Relaxed point defects in SrBiSn2 (Cmcm)

Each is one defect in a periodic cell, named by the atoms that it adds and removes. Nearby atoms may have rearranged, and its site needn't be the most stable one. Unless it was free, the lattice is the bulk crystal's, which may come from another functional.

One Bi vacancy (Bi11Sn24Sr12), relaxed in r2SCAN+rVV10:
47
Lattice="9.4254 0 4.4534 2.3563 -11.7869 0 4.7127 -23.5738 -13.3601" pbc="T T T"
Sr 7.031 -25.552 -12.237
Sn 11.799 -31.087 -9.99
Sn 7.043 -28.249 -10.005
Sn 11.775 -28.25 -9.986
Bi 9.455 -24.952 -10.001
Sr 7.098 -21.739 -10.036
Sn 4.763 -19.29 -9.979
Sr 6.925 -25.505 -7.882
Sn 14.237 -30.866 -7.777
Sn 14.163 -28.045 -7.784
Sn 9.413 -27.925 -7.769
Sr 11.888 -25.538 -7.769
Bi 9.466 -22.752 -7.799
Sn 7.143 -19.007 -7.765
Bi 4.738 -22.375 -7.747
Bi 14.167 -24.184 -5.736
Bi 9.38 -24.934 -5.55
Sr 7.168 -21.753 -5.561
Sr 11.807 -21.742 -5.593
Sn 9.467 -19.296 -5.553
Sn 9.371 -16.461 -5.558
Sn 4.689 -16.414 -5.554
Sn 4.772 -19.275 -5.545
Sr 9.609 -13.692 -3.433
Bi 2.395 -10.586 -3.351
Sn 11.831 -19.077 -3.313
Sn 7.17 -18.986 -3.342
Sn 11.791 -16.26 -3.292
Sn 7.086 -16.11 -3.333
Bi 7.096 -10.962 -3.319
Sr 4.59 -13.701 -3.209
Sn 9.411 -16.422 -1.105
Bi 7.178 -13.141 -1.096
Bi 11.821 -12.754 -1.093
Sr 9.387 -9.957 -1.085
Sr 4.751 -9.944 -1.056
Sn 2.413 -7.488 -1.128
Sn 7.077 -7.491 -1.104
Sn 2.345 -4.662 -1.091
Sn 11.809 -16.255 1.106
Bi 7.077 -10.96 1.147
Sn 4.821 -7.25 1.138
Sn 9.479 -7.284 1.119
Sn 4.758 -4.39 1.134
Sr 9.624 -13.71 1.24
Sr 9.453 -9.942 3.385
Bi 11.819 -12.379 3.554
